Relaxed structures: Si0.53125Ge0.40625Sn0.0625/Si0.25Ge0.75 on Ge(110)

Each layer is strained to the substrate's lattice, and an alloy is one quasirandom cell.

Bulk Si0.53125Ge0.40625Sn0.0625, strained in its (110) plane (13 Ge, 17 Si and 2 Sn atoms), relaxed in r2SCAN+rVV10:
32
Lattice="7.9903 0 0 0 11.3 0 0 0 7.8482" pbc="T T T"
Ge 4.023 11.17 0.911
Ge 7.967 0.004 0.985
Si 1.841 4.194 0.992
Si 6.14 4.223 0.965
Sn 3.983 5.611 0.969
Si 0.005 5.673 0.97
Ge 1.972 9.807 0.962
Si 6.022 9.836 0.99
Sn 3.975 1.469 2.93
Si 1.852 2.891 2.94
Si 7.985 7.058 2.938
Si 6.046 8.48 2.935
Si 0.019 1.416 2.984
Ge 6.133 2.92 2.971
Ge 4.005 7.163 3.046
Si 1.95 8.45 2.964
Si 0.006 0.031 4.904
Ge 1.969 4.305 4.897
Si 6.021 4.332 4.925
Si 4.018 5.669 4.921
Si 7.968 5.705 4.915
Ge 1.922 9.859 4.92
Ge 6.063 9.889 4.891
Ge 3.986 11.206 4.972
Si 7.983 1.381 6.831
Ge 6.051 2.835 6.845
Si 3.974 7.129 6.763
Si 1.959 8.41 6.841
Ge 4.006 1.413 6.876
Ge 1.943 2.801 6.875
Si 0.024 7.032 6.87
Ge 6.035 8.436 6.872

A superlattice of the two layers (74 Ge, 50 Si and 4 Sn atoms), relaxed in r2SCAN:
128
Lattice="7.9903 0 0 0 11.3 0 0 0 31.4349" pbc="T T T"
Ge 4.033 11.179 0.903
Ge 7.957 0.001 1.04
Si 1.838 4.209 0.995
Si 6.139 4.194 0.974
Sn 3.996 5.598 0.98
Si 7.976 5.666 1.004
Ge 1.974 9.847 1.025
Si 6.02 9.82 0.97
Sn 3.975 1.476 2.928
Si 1.847 2.894 2.939
Si 6.042 8.475 2.931
Si 0.013 1.418 3.02
Ge 6.133 2.918 2.996
Si 7.978 7.054 2.96
Si 1.947 8.444 2.986
Ge 4.006 7.159 3.055
Si 0.007 0.026 4.928
Ge 1.966 4.304 4.899
Si 6.02 4.337 4.939
Si 4.015 5.667 4.937
Si 7.967 5.706 4.932
Ge 1.92 9.85 4.941
Ge 6.061 9.887 4.889
Ge 3.982 11.204 4.971
Si 7.981 1.379 6.847
Si 3.971 7.122 6.788
Ge 4.005 1.412 6.881
Ge 1.941 2.8 6.876
Ge 6.05 2.835 6.85
Si 0.023 7.031 6.883
Si 1.96 8.405 6.86
Ge 6.031 8.433 6.873
Si 1.84 4.191 8.842
Si 6.14 4.219 8.818
Si 0.003 5.67 8.825
Ge 1.973 9.807 8.821
Si 6.019 9.834 8.838
Ge 4.023 11.173 8.771
Ge 7.965 11.298 8.842
Sn 3.983 5.61 8.856
Si 0.018 1.4 10.841
Sn 3.974 1.465 10.801
Si 1.846 2.882 10.782
Ge 6.138 2.911 10.817
Si 7.983 7.061 10.785
Si 1.946 8.451 10.819
Si 6.047 8.483 10.785
Ge 4.005 7.17 10.942
Ge 1.963 4.315 12.717
Si 0.009 0.031 12.775
Si 6.025 4.339 12.753
Si 4.016 5.655 12.811
Si 7.967 5.719 12.757
Ge 1.926 9.842 12.781
Ge 6.062 9.875 12.751
Ge 3.986 11.189 12.844
Ge 4 1.435 14.72
Si 7.987 1.428 14.676
Ge 1.968 2.833 14.689
Ge 6.024 2.855 14.659
Si 0.025 7.037 14.72
Si 3.97 7.037 14.734
Si 1.985 8.389 14.702
Ge 6.005 8.395 14.717
Ge 0.006 -0.001 16.618
Ge 5.989 4.304 16.648
Si 0.004 5.661 16.637
Ge 2.004 9.846 16.617
Ge 2.001 4.29 16.674
Si 3.991 5.691 16.68
Ge 5.988 9.872 16.679
Ge 3.989 11.293 16.676
Ge 0.001 1.422 18.617
Ge 5.987 2.84 18.617
Ge 0 7.042 18.606
Si 3.996 7.02 18.644
Ge 2.028 8.435 18.624
Ge 3.996 1.412 18.651
Ge 2.005 2.855 18.674
Ge 5.963 8.445 18.68
Ge 5.962 4.244 20.623
Si 2.03 4.277 20.612
Ge 0.02 5.621 20.602
Si 3.979 5.646 20.58
Ge 2.002 9.889 20.597
Si 5.992 9.85 20.639
Ge 4.037 11.274 20.624
Ge 7.952 11.272 20.594
Ge 4.024 7.051 22.549
Ge 4.027 1.45 22.574
Ge 7.963 1.454 22.556
Si 5.987 2.849 22.579
Ge 2.007 2.863 22.553
Ge 7.963 7.068 22.586
Ge 2.001 8.454 22.568
Si 5.991 8.47 22.556
Ge 4.003 -0.001 24.531
Ge 7.987 0.001 24.537
Ge 2.003 4.308 24.545
Ge 5.99 4.279 24.519
Si 4.008 5.677 24.531
Si 7.98 5.658 24.534
Ge 2.006 9.885 24.541
Ge 5.988 9.856 24.53
Ge 4.003 1.423 26.503
Ge 7.989 1.443 26.515
Ge 5.986 2.849 26.515
Ge 2.01 2.866 26.548
Si 4.001 7.007 26.483
Ge 7.987 7.035 26.501
Ge 2.033 8.426 26.511
Ge 5.959 8.437 26.547
Si 3.98 5.653 28.426
Ge 5.958 4.241 28.53
Si 2.035 4.267 28.51
Ge 0.02 5.606 28.495
Ge 1.999 9.898 28.475
Si 5.996 9.864 28.497
Ge 4.036 11.289 28.475
Ge 7.954 11.266 28.46
Ge 4.026 7.136 30.317
Ge 7.959 1.401 30.441
Ge 1.971 8.469 30.445
Si 6.019 8.503 30.429
Ge 4.03 1.431 30.453
Ge 1.978 2.833 30.457
Si 6.016 2.825 30.489
Ge 7.959 7.057 30.466
